Relaxed point defects in Sn5W8O22 (P63/m)

Each is one defect in a periodic cell, named by the atoms that it adds and removes. Nearby atoms may have rearranged, and its site needn't be the most stable one. Unless it was free, the lattice is the bulk crystal's, which may come from another functional.

Ti in place of one Sn atom (O132Sn29TiW48, charge -1, atomic moments summing to 0.9 μB), loosely relaxed in r2SCAN:
210
Lattice="11.6026 6.6988 0 0 13.3976 0 0 0 18.6323" pbc="T T T"
O 0.614 2.724 0.018
O 1.14 5.903 0.037
O 2.113 11.526 0.046
O 8.289 16.189 0.045
O 5.961 4.834 0.071
O 8.919 5.804 0.059
O 4.442 9.483 0.062
O 9.899 11.486 0.13
O 5.075 12.501 0.075
Ti 10.996 12.876 0.953
W 1.052 1.169 1.104
W 4.269 5.228 1.13
W 2.37 7.1 1.117
W 10.097 7.081 1.116
W 4.942 7.826 1.121
W 0.434 11.941 1.109
W 8.154 11.875 1.101
W 6.259 13.787 1.105
W 8.838 14.505 1.073
Sn 3.867 11.19 1.277
Sn 7.726 17.841 1.275
O 0.557 7.419 2.201
O 2.275 2.306 2.331
O 4.724 3.605 2.328
O 2.73 5.551 2.301
O 5.439 6.335 2.298
O 8.461 7.487 2.327
O 11.127 8.249 2.311
O 3.378 8.297 2.29
O 6.114 9 2.345
O 0.868 10.262 2.307
O 8.561 10.252 2.32
O 6.654 12.216 2.306
O 9.484 12.921 2.293
O 1.6 13.019 2.289
O 4.623 14.224 2.312
O 7.291 14.928 2.321
O 10.002 15.708 2.302
O 10.481 18.9 2.281
W 3.87 2.234 3.165
W 7.728 8.911 3.177
W 11.576 15.666 3.181
O 1.415 8.639 4.589
Sn 3.562 8.772 4.64
Sn 11.296 8.788 4.611
Sn 6.086 12.078 4.618
Sn 1.969 12.62 4.589
Sn 7.441 15.458 4.585
O 11.059 16.958 4.619
Sn 9.94 18.812 4.63
O 3.354 3.579 4.668
Sn 2.208 5.372 4.661
Sn 5.826 5.908 4.653
O 3.862 6.688 4.666
O 6.815 7.79 4.675
O 9.16 8.688 4.66
O 7.214 10.266 4.671
Sn 9.696 12.58 4.719
O 0.002 13.394 4.654
O 7.752 13.367 4.673
O 2.974 14.495 4.65
O 10.673 14.488 4.657
O 5.307 15.406 4.657
W 3.884 15.615 6.142
W 11.592 15.584 6.137
W 7.733 8.917 6.15
O 0.853 10.261 6.943
O 2.28 2.278 6.99
O 4.734 3.567 7.008
O 2.748 5.492 7.04
O 5.458 6.303 7.041
O 0.743 7.483 6.986
O 8.478 7.496 6.996
O 3.399 8.246 7.04
O 11.141 8.25 7.032
O 6.137 8.988 7.009
O 8.597 10.266 7.004
O 6.617 12.193 7.044
O 1.594 12.998 7.027
O 9.331 12.999 7.043
O 4.621 14.194 6.994
O 7.275 14.947 7.049
O 10.013 15.677 7.003
O 10.479 18.892 7.021
Sn 0.001 4.44 8.047
Sn 3.88 11.151 8.033
Sn 7.734 17.841 8.039
W 1.082 1.089 8.192
W 4.295 5.191 8.211
W 2.372 7.054 8.211
W 10.108 7.057 8.196
W 4.945 7.795 8.207
W 0.427 11.89 8.186
W 8.16 11.89 8.214
W 6.24 13.758 8.208
W 8.809 14.49 8.214
O 2.118 11.495 9.248
O 0.579 2.751 9.259
O 5.986 4.807 9.269
O 1.187 5.786 9.268
O 8.923 5.786 9.255
O 4.436 9.454 9.265
O 9.855 11.501 9.269
O 5.053 12.485 9.268
O 8.309 16.152 9.269
O 3.302 3.911 9.379
O 6.552 7.576 9.376
O 1.752 8.557 9.371
O 9.495 8.558 9.366
O 7.168 10.608 9.377
O 2.691 14.267 9.361
O 10.424 14.271 9.373
O 5.62 15.259 9.376
O 11.038 17.302 9.356
W 2.793 5.57 10.44
W 5.371 6.309 10.438
W 3.443 8.172 10.435
W 11.188 8.163 10.427
W 6.662 12.271 10.441
W 1.505 12.998 10.418
W 9.237 13.003 10.441
W 7.314 14.868 10.439
W 10.532 18.967 10.42
Sn 7.749 8.913 10.601
Sn 3.866 15.604 10.598
Sn 11.598 15.616 10.598
O 1.135 1.163 11.587
O 1.605 4.385 11.649
O 4.336 5.118 11.606
O 6.995 5.871 11.64
O 2.278 7.064 11.602
O 10.02 7.057 11.584
O 4.992 7.873 11.601
O 3.01 9.797 11.641
O 10.762 9.792 11.642
O 5.469 11.08 11.645
O 0.471 11.806 11.586
O 8.203 11.81 11.6
O 3.129 12.564 11.627
O 10.863 12.562 11.643
O 6.145 13.762 11.604
O 8.863 14.57 11.596
O 6.885 16.499 11.646
O 9.339 17.786 11.639
W 0.003 4.45 12.502
W 3.867 11.15 12.492
W 7.742 17.853 12.497
Sn 1.661 1.304 14.014
O 0.528 3.113 13.993
Sn 4.17 4.611 14.004
O 6.301 4.692 13.98
O 0.914 5.589 13.981
O 8.637 5.595 13.979
O 3.868 6.699 13.981
Sn 1.903 7.475 13.994
Sn 9.644 7.476 14.038
Sn 5.526 8.005 13.998
O 4.39 9.812 13.984
Sn 0.305 11.313 13.98
O 2.437 11.384 13.973
O 10.178 11.381 13.988
O 4.772 12.291 13.976
O 0.005 13.396 13.968
O 7.734 13.389 13.972
Sn 5.779 14.175 13.998
O 8.255 16.517 13.986
Sn 8.044 11.307 14.05
Sn 9.388 14.703 14.052
W 0 4.471 15.48
W 7.724 4.477 15.471
W 3.873 11.179 15.466
O 1.119 1.183 16.337
O 1.603 4.405 16.327
O 6.981 5.897 16.322
O 10.006 7.085 16.328
O 3.008 9.826 16.319
O 10.734 9.829 16.323
O 5.466 11.105 16.317
O 3.125 12.597 16.31
O 10.868 12.598 16.318
O 6.138 13.783 16.345
O 8.837 14.604 16.3
O 6.859 16.527 16.312
O 9.328 17.807 16.315
O 4.309 5.153 16.365
O 2.279 7.097 16.353
O 4.991 7.892 16.357
O 0.465 11.838 16.355
O 8.207 11.784 16.37
Sn 0.096 9.094 17.227
Sn 7.743 8.936 17.343
Sn 3.859 2.238 17.385
W 2.763 5.598 17.544
W 5.357 6.328 17.532
W 3.443 8.204 17.524
W 6.677 12.304 17.516
W 1.499 13.045 17.524
W 9.254 13.047 17.537
W 7.319 14.892 17.51
W 10.516 19.014 17.515
W 11.191 8.222 17.555
O 10.543 14.46 18.441
O 3.285 3.948 18.594
O 6.541 7.598 18.59
O 1.767 8.616 18.569
O 9.472 8.565 18.575
O 7.177 10.623 18.58
O 2.692 14.276 18.59
O 5.629 15.283 18.585
O 11.053 17.353 18.561

Ti in place of one Sn atom (O132Sn29TiW48, charge +1, atomic moments summing to 0.8 μB), loosely relaxed in r2SCAN:
210
Lattice="11.6026 6.6988 0 0 13.3976 0 0 0 18.6323" pbc="T T T"
O 4.431 9.474 0.047
O 2.667 14.285 0.027
O 5.991 4.831 0.051
O 1.187 5.8 0.052
O 8.932 5.834 0.123
O 9.494 8.584 0.053
O 2.106 11.521 0.087
O 9.852 11.528 0.055
O 5.05 12.517 0.052
O 8.309 16.177 0.06
O 0.554 2.772 0.177
W 4.299 5.213 1.107
W 2.37 7.07 1.103
W 4.937 7.815 1.101
W 8.158 11.917 1.106
W 6.236 13.78 1.113
W 8.814 14.513 1.114
W 1.075 1.112 1.203
W 10.104 7.074 1.203
W 0.427 11.9 1.159
Sn 3.882 11.166 1.278
Sn 11.591 11.225 1.323
Sn 7.717 17.852 1.296
O 4.749 3.584 2.309
O 2.753 5.51 2.278
O 5.458 6.331 2.278
O 0.736 7.466 2.308
O 3.398 8.263 2.277
O 6.125 9.034 2.298
O 0.869 10.249 2.335
O 8.583 10.288 2.311
O 6.613 12.218 2.284
O 1.602 12.991 2.34
O 9.326 13.017 2.28
O 4.615 14.21 2.325
O 7.274 14.969 2.285
O 10.01 15.685 2.331
O 10.473 18.871 2.332
O 2.278 2.32 2.359
O 8.467 7.51 2.391
O 11.163 8.192 2.52
W 0.011 8.885 3.166
W 7.698 8.961 3.162
W 3.893 15.638 3.174
O 3.388 3.59 4.658
Sn 2.222 5.377 4.657
Sn 5.833 5.923 4.657
O 3.871 6.691 4.658
O 6.838 7.837 4.658
Ti 10.991 8.216 4.683
O 1.438 8.672 4.658
Sn 3.562 8.778 4.657
O 9.231 8.803 4.656
O 7.226 10.289 4.658
Sn 6.082 12.125 4.656
Sn 2.111 12.559 4.651
Sn 9.7 12.584 4.657
O 0.049 13.193 4.653
O 7.749 13.399 4.658
O 2.986 14.494 4.658
O 10.719 14.451 4.658
O 5.323 15.408 4.658
Sn 7.451 15.481 4.656
O 11.078 16.912 4.657
Sn 9.895 18.606 4.653
W 0.011 8.885 6.149
W 3.894 15.638 6.141
W 7.695 8.962 6.154
O 11.164 8.197 6.79
O 8.467 7.513 6.925
O 2.279 2.32 6.958
O 4.749 3.585 7.007
O 2.752 5.51 7.037
O 5.458 6.332 7.037
O 0.736 7.467 7.009
O 3.398 8.264 7.038
O 6.123 9.035 7.019
O 0.868 10.25 6.981
O 8.582 10.288 7.004
O 6.612 12.219 7.032
O 1.599 12.994 6.973
O 9.326 13.017 7.035
O 4.616 14.21 6.991
O 7.274 14.97 7.031
O 10.009 15.685 6.985
O 10.473 18.875 6.981
Sn 3.882 11.167 8.037
Sn 11.59 11.229 7.992
Sn 7.716 17.85 8.018
W 1.078 1.113 8.115
W 10.103 7.073 8.115
W 4.298 5.214 8.208
W 2.372 7.071 8.213
W 4.936 7.814 8.216
W 0.427 11.902 8.155
W 8.158 11.919 8.21
W 6.237 13.78 8.204
W 8.813 14.512 8.203
O 0.552 2.773 9.135
O 8.933 5.836 9.191
O 2.106 11.523 9.227
O 5.992 4.831 9.263
O 1.187 5.801 9.264
O 9.494 8.585 9.262
O 4.431 9.474 9.268
O 9.852 11.528 9.26
O 5.05 12.518 9.263
O 2.667 14.286 9.288
O 8.309 16.178 9.255
O 11.028 17.341 9.336
O 3.302 3.93 9.37
O 6.552 7.597 9.368
O 1.75 8.574 9.372
O 7.16 10.637 9.37
O 10.422 14.293 9.367
O 5.626 15.287 9.363
W 11.18 8.207 10.348
W 2.794 5.586 10.437
W 5.372 6.331 10.437
W 3.439 8.191 10.438
W 6.657 12.297 10.436
W 1.492 13.037 10.377
W 9.236 13.029 10.433
W 7.315 14.897 10.429
W 10.525 19.015 10.379
Sn 7.768 8.932 10.562
Sn 3.854 15.616 10.566
Sn 11.595 15.653 10.583
O 1.123 1.221 11.521
O 10.005 7.125 11.524
O 1.604 4.399 11.643
O 4.341 5.133 11.598
O 6.996 5.902 11.64
O 2.277 7.077 11.602
O 4.992 7.894 11.6
O 3.003 9.822 11.637
O 10.763 9.823 11.579
O 5.453 11.123 11.642
O 8.199 11.839 11.599
O 0.451 11.868 11.56
O 3.099 12.591 11.608
O 10.857 12.585 11.645
O 6.146 13.794 11.597
O 8.865 14.596 11.595
O 6.897 16.527 11.637
O 9.34 17.842 11.606
W 7.75 4.485 12.486
W 3.849 11.186 12.485
W 11.598 11.159 12.482
Sn 1.651 1.318 13.975
O 0.496 3.102 13.974
Sn 4.186 4.621 13.974
O 6.323 4.702 13.973
O 0.904 5.582 13.973
O 8.664 5.612 13.974
O 3.869 6.708 13.974
O 11.594 6.722 13.973
Sn 1.897 7.472 13.975
Sn 9.638 7.502 13.976
Sn 5.518 8.031 13.975
O 4.374 9.839 13.974
Sn 0.293 11.331 13.973
Sn 8.034 11.32 13.974
O 2.42 11.414 13.974
O 10.169 11.365 13.973
O 4.745 12.319 13.974
O 7.734 13.41 13.974
Sn 5.772 14.19 13.975
Sn 9.397 14.711 13.974
O 8.288 16.541 13.973
W 7.75 4.484 15.462
W 3.848 11.186 15.463
W 11.598 11.158 15.465
O 1.604 4.398 16.304
O 4.34 5.133 16.349
O 6.996 5.902 16.306
O 2.277 7.077 16.346
O 4.991 7.894 16.347
O 3.002 9.822 16.31
O 5.452 11.123 16.305
O 8.199 11.839 16.348
O 3.099 12.59 16.34
O 10.857 12.585 16.302
O 6.896 16.526 16.31
O 9.339 17.84 16.341
O 1.122 1.219 16.426
O 10.006 7.123 16.423
O 10.762 9.822 16.368
O 0.451 11.867 16.389
O 6.146 13.793 16.351
O 8.864 14.595 16.352
Sn 7.768 8.931 17.385
Sn 3.851 15.613 17.384
Sn 11.595 15.653 17.364
W 2.793 5.585 17.51
W 5.373 6.33 17.51
W 3.438 8.192 17.509
W 6.656 12.296 17.512
W 9.237 13.028 17.514
W 7.314 14.898 17.518
W 11.18 8.206 17.6
W 1.492 13.037 17.571
W 10.524 19.014 17.569
O 3.302 3.93 18.578
O 6.551 7.597 18.579
O 1.75 8.574 18.576
O 7.16 10.637 18.577
O 10.422 14.293 18.58
O 5.626 15.286 18.585
O 11.029 17.339 18.611

Mo in place of one W atom (MoO132Sn30W47, charge +2), loosely relaxed in r2SCAN:
210
Lattice="11.6026 6.6988 0 0 13.3976 0 0 0 18.6323" pbc="T T T"
O 5.98 4.819 0.047
O 1.188 5.81 0.045
O 8.926 5.811 0.043
O 5.058 12.506 0.048
O 0.576 2.765 0.053
O 4.439 9.463 0.053
O 2.115 11.518 0.051
O 9.85 11.515 0.053
O 8.311 16.159 0.052
W 1.08 1.111 1.115
W 4.292 5.206 1.11
W 2.365 7.071 1.112
W 10.103 7.073 1.11
W 4.945 7.81 1.114
W 0.427 11.906 1.112
W 8.162 11.904 1.114
W 6.235 13.768 1.112
W 8.814 14.506 1.115
Sn 0.004 4.466 1.269
Sn 7.738 4.468 1.266
Sn 3.869 11.166 1.271
O 2.267 2.299 2.32
O 4.725 3.581 2.316
O 2.742 5.508 2.279
O 5.457 6.312 2.282
O 0.741 7.509 2.317
O 8.476 7.51 2.314
O 3.404 8.263 2.284
O 11.14 8.266 2.282
O 6.133 8.999 2.318
O 0.858 10.279 2.318
O 8.593 10.279 2.322
O 6.611 12.206 2.283
O 1.591 13.012 2.285
O 9.327 13.01 2.287
O 4.611 14.208 2.318
O 7.273 14.961 2.284
O 10.001 15.696 2.319
O 10.478 18.907 2.279
W 0 8.929 3.165
W 7.734 8.927 3.166
W 3.868 15.627 3.167
O 3.36 3.575 4.66
Sn 2.208 5.37 4.659
Sn 5.823 5.936 4.656
O 3.864 6.685 4.659
O 6.806 7.81 4.657
O 1.422 8.683 4.657
O 9.156 8.68 4.659
Sn 3.536 8.761 4.656
Sn 11.272 8.764 4.658
O 7.23 10.276 4.661
Sn 6.078 12.07 4.659
Sn 1.957 12.634 4.654
Sn 9.691 12.635 4.652
O 7.732 13.385 4.659
O 2.947 14.504 4.658
O 10.675 14.507 4.659
O 5.293 15.387 4.66
Sn 7.41 15.464 4.655
O 11.094 16.973 4.659
Sn 9.945 18.771 4.657
O 11.6 20.086 4.657
W 7.732 8.928 6.151
W 3.87 15.625 6.151
W 11.599 15.626 6.151
O 2.267 2.296 6.995
O 4.724 3.579 7.004
O 2.739 5.505 7.038
O 5.454 6.31 7.034
O 0.74 7.507 6.999
O 8.476 7.507 6.999
O 3.401 8.26 7.033
O 11.138 8.264 7.029
O 6.132 8.997 6.999
O 0.857 10.277 6.999
O 8.594 10.276 7.002
O 6.611 12.203 7.036
O 1.589 13.01 7.029
O 9.327 13.007 7.034
O 4.615 14.206 7.001
O 7.273 14.959 7.034
O 10 15.694 7.001
O 10.476 18.905 7.033
Sn 0.001 4.466 8.043
Sn 3.87 11.163 8.044
Sn 7.734 17.86 8.049
W 1.077 1.108 8.198
W 4.289 5.206 8.208
W 2.364 7.07 8.206
W 10.102 7.07 8.202
W 4.942 7.807 8.201
W 0.424 11.905 8.203
W 8.16 11.902 8.206
W 6.242 13.765 8.209
W 8.813 14.502 8.204
O 0.574 2.763 9.261
O 5.977 4.816 9.27
O 1.185 5.807 9.272
O 8.923 5.808 9.268
O 4.437 9.46 9.264
O 2.112 11.517 9.263
O 9.849 11.514 9.269
O 5.057 12.503 9.269
O 8.309 16.158 9.267
O 3.296 3.929 9.379
O 6.547 7.58 9.371
O 1.754 8.572 9.373
O 9.493 8.572 9.37
O 7.168 10.624 9.376
O 2.684 14.282 9.366
O 10.417 14.279 9.372
O 5.627 15.269 9.373
O 11.033 17.327 9.373
W 2.793 5.586 10.439
W 5.367 6.319 10.434
W 3.443 8.184 10.435
W 11.181 8.182 10.428
W 6.66 12.276 10.44
W 1.505 13.019 10.43
W 9.24 13.016 10.437
W 7.314 14.883 10.435
W 10.529 18.983 10.434
Sn 0 8.93 10.593
Sn 7.734 8.92 10.591
Sn 3.872 15.62 10.592
O 1.131 1.187 11.6
O 1.599 4.395 11.642
O 4.33 5.128 11.612
O 6.993 5.883 11.638
O 2.275 7.083 11.611
O 10.017 7.081 11.606
O 4.992 7.884 11.605
O 3.007 9.813 11.636
O 10.753 9.816 11.633
O 5.472 11.085 11.639
O 0.469 11.828 11.603
O 8.201 11.818 11.611
O 3.133 12.584 11.631
O 10.865 12.572 11.641
O 6.149 13.773 11.608
O 8.863 14.578 11.606
O 6.881 16.51 11.638
O 9.34 17.793 11.635
Mo 0.005 4.456 12.457
W 3.87 11.163 12.483
W 7.74 17.861 12.483
O 0.008 0.01 13.972
Sn 1.654 1.332 13.959
O 0.495 3.115 13.969
Sn 4.192 4.622 13.981
O 6.31 4.689 13.976
O 0.946 5.582 13.982
O 8.654 5.6 13.974
O 3.863 6.709 13.975
Sn 1.904 7.448 13.979
Sn 9.649 7.47 13.982
Sn 5.524 8.022 13.975
O 4.372 9.814 13.973
Sn 0.332 11.323 13.977
Sn 8.083 11.326 13.979
O 2.45 11.417 13.974
O 10.181 11.426 13.98
O 4.802 12.284 13.973
O 7.735 13.392 13.976
Sn 5.777 14.164 13.975
Sn 9.399 14.711 13.975
O 8.264 16.522 13.973
W 0.007 4.468 15.455
W 3.874 11.165 15.465
W 7.741 17.861 15.465
O 1.136 1.187 16.347
O 1.608 4.394 16.31
O 4.332 5.128 16.338
O 6.996 5.884 16.31
O 2.277 7.085 16.34
O 10.02 7.083 16.338
O 4.995 7.885 16.344
O 3.011 9.815 16.311
O 10.755 9.812 16.308
O 5.477 11.089 16.309
O 0.472 11.828 16.342
O 8.203 11.818 16.342
O 3.136 12.585 16.315
O 10.868 12.58 16.319
O 6.152 13.775 16.342
O 8.868 14.578 16.345
O 6.886 16.508 16.312
O 9.344 17.794 16.309
Sn 0.002 8.926 17.357
Sn 7.74 8.925 17.357
Sn 3.873 15.623 17.356
W 2.793 5.584 17.509
W 5.371 6.322 17.515
W 3.445 8.188 17.513
W 11.186 8.188 17.513
W 6.663 12.28 17.513
W 1.507 13.022 17.516
W 9.241 13.017 17.517
W 7.317 14.88 17.517
W 10.533 18.984 17.511
O 3.299 3.931 18.57
O 6.55 7.582 18.578
O 1.758 8.573 18.577
O 9.496 8.575 18.574
O 7.169 10.627 18.576
O 2.686 14.283 18.581
O 10.419 14.279 18.581
O 5.629 15.271 18.576
O 11.035 17.33 18.572

Mo in place of one W atom (MoO132Sn30W47, charge -2), loosely relaxed in r2SCAN:
210
Lattice="11.6026 6.6988 0 0 13.3976 0 0 0 18.6323" pbc="T T T"
O 0.563 2.777 0.052
O 5.984 4.821 0.056
O 1.182 5.807 0.055
O 8.918 5.802 0.052
O 4.436 9.474 0.055
O 2.119 11.526 0.054
O 9.85 11.518 0.054
O 5.048 12.508 0.053
O 8.306 16.172 0.052
W 1.071 1.113 1.111
W 4.289 5.214 1.112
W 2.369 7.078 1.111
W 10.103 7.075 1.109
W 4.942 7.81 1.111
W 0.424 11.916 1.112
W 8.156 11.913 1.11
W 6.235 13.777 1.108
W 8.809 14.508 1.11
Sn 0 4.468 1.279
Sn 7.735 4.466 1.279
Sn 3.869 11.165 1.28
O 2.264 2.304 2.32
O 4.721 3.585 2.32
O 2.742 5.513 2.284
O 5.458 6.32 2.284
O 0.742 7.518 2.321
O 8.476 7.514 2.32
O 3.401 8.271 2.284
O 11.132 8.27 2.275
O 6.136 9.001 2.318
O 0.856 10.287 2.322
O 8.591 10.285 2.318
O 6.606 12.211 2.282
O 1.588 13.023 2.277
O 9.327 13.018 2.284
O 4.607 14.215 2.316
O 7.267 14.971 2.282
O 10.002 15.7 2.317
O 10.478 18.91 2.276
W 3.863 2.232 3.172
W 7.736 8.933 3.172
W 11.6 15.634 3.174
O 3.345 3.584 4.66
Sn 2.21 5.39 4.676
Sn 5.828 5.922 4.671
O 3.865 6.699 4.659
O 11.598 6.701 4.651
O 6.824 7.806 4.658
O 1.427 8.714 4.662
O 9.162 8.714 4.66
Sn 3.559 8.786 4.671
Sn 11.296 8.785 4.706
O 7.208 10.283 4.656
Sn 6.076 12.09 4.665
Sn 1.955 12.621 4.713
Sn 9.696 12.62 4.666
O 7.733 13.397 4.655
O 2.962 14.504 4.659
O 10.691 14.504 4.656
O 5.299 15.41 4.655
Sn 7.429 15.484 4.662
O 11.077 16.981 4.663
Sn 9.945 18.792 4.712
W 7.73 8.933 6.15
W 3.871 15.63 6.149
W 11.598 15.633 6.152
O 2.276 2.294 6.997
O 4.729 3.584 6.999
O 2.736 5.506 7.028
O 5.459 6.322 7.028
O 0.735 7.512 6.997
O 8.474 7.517 6.993
O 3.392 8.269 7.029
O 11.139 8.286 7.021
O 6.13 9.003 6.998
O 0.845 10.282 7.008
O 8.593 10.286 6.994
O 6.615 12.208 7.028
O 1.597 13.009 7.016
O 9.318 13.026 7.027
O 4.61 14.204 6.992
O 7.258 14.961 7.03
O 9.992 15.701 6.993
O 10.458 18.906 7.02
Sn 0.003 4.43 8.024
Sn 7.752 4.485 8.033
Sn 3.838 11.173 8.034
W 1.079 1.103 8.216
W 4.289 5.215 8.207
W 2.362 7.072 8.207
W 10.111 7.091 8.211
W 4.934 7.81 8.205
W 0.408 11.922 8.22
W 8.162 11.911 8.206
W 6.23 13.767 8.207
W 8.802 14.513 8.205
O 0.597 2.785 9.233
O 5.984 4.822 9.259
O 1.178 5.802 9.256
O 8.9 5.826 9.259
O 9.465 8.592 9.348
O 4.425 9.472 9.26
O 2.11 11.506 9.262
O 9.858 11.535 9.254
O 5.054 12.49 9.259
O 8.283 16.171 9.257
O 3.303 3.924 9.374
O 6.541 7.598 9.374
O 1.741 8.572 9.373
O 7.178 10.625 9.372
O 2.695 14.277 9.37
O 10.411 14.305 9.37
O 5.606 15.262 9.373
O 11.011 17.324 9.375
W 2.787 5.586 10.42
W 5.359 6.323 10.422
W 3.437 8.183 10.424
Mo 11.183 8.181 10.404
W 6.663 12.279 10.426
W 1.485 13.019 10.424
W 9.235 13.029 10.425
W 7.298 14.881 10.426
W 10.515 19.007 10.421
Sn 3.828 2.23 10.606
Sn 7.768 8.901 10.597
Sn 11.598 15.66 10.598
O 1.173 1.194 11.606
O 1.597 4.399 11.63
O 4.329 5.13 11.604
O 6.983 5.883 11.634
O 2.271 7.076 11.602
O 9.979 7.071 11.621
O 4.98 7.884 11.606
O 3.005 9.809 11.636
O 10.731 9.836 11.629
O 5.47 11.09 11.635
O 0.454 11.825 11.611
O 8.207 11.834 11.6
O 3.126 12.571 11.625
O 10.86 12.602 11.635
O 6.141 13.768 11.602
O 8.853 14.593 11.598
O 6.863 16.507 11.634
O 9.32 17.791 11.621
W 7.729 4.462 12.477
W 3.868 11.161 12.48
W 11.593 11.165 12.472
Sn 1.654 1.309 13.888
Sn 9.645 7.476 13.89
Sn 0.303 11.317 13.933
O 0.002 0.002 13.977
O 0.523 3.123 13.96
Sn 4.169 4.613 13.952
O 6.301 4.684 13.973
O 0.909 5.599 13.978
O 8.636 5.591 13.962
O 3.866 6.7 13.976
Sn 1.903 7.478 13.955
Sn 5.523 8.006 13.954
O 4.391 9.814 13.974
Sn 8.043 11.31 13.967
O 2.439 11.384 13.968
O 10.172 11.395 13.973
O 4.775 12.292 13.971
O 7.735 13.399 13.971
Sn 5.772 14.175 13.965
Sn 9.391 14.706 13.963
O 8.254 16.512 13.969
W 0.005 4.469 15.452
W 7.735 4.47 15.454
W 3.865 11.165 15.457
O 1.601 4.4 16.314
O 4.334 5.13 16.35
O 6.991 5.886 16.31
O 2.274 7.081 16.349
O 4.994 7.889 16.348
O 3.009 9.815 16.314
O 10.749 9.814 16.303
O 5.465 11.099 16.311
O 8.201 11.828 16.346
O 3.125 12.585 16.308
O 10.861 12.581 16.313
O 6.143 13.78 16.345
O 8.861 14.586 16.345
O 6.881 16.515 16.311
O 9.335 17.799 16.304
O 1.124 1.191 16.354
O 10.012 7.077 16.353
O 0.469 11.831 16.351
Sn 3.867 2.236 17.347
Sn 7.733 8.937 17.347
Sn 11.6 15.63 17.35
W 2.793 5.592 17.52
W 5.365 6.324 17.521
W 3.444 8.186 17.52
W 11.178 8.185 17.513
W 6.659 12.29 17.518
W 1.497 13.027 17.516
W 9.234 13.021 17.52
W 7.313 14.886 17.517
W 10.529 18.989 17.515
O 3.298 3.928 18.578
O 6.553 7.594 18.576
O 1.75 8.58 18.577
O 9.481 8.576 18.573
O 7.164 10.626 18.575
O 2.682 14.298 18.576
O 10.421 14.292 18.576
O 5.618 15.28 18.573
O 11.038 17.324 18.575
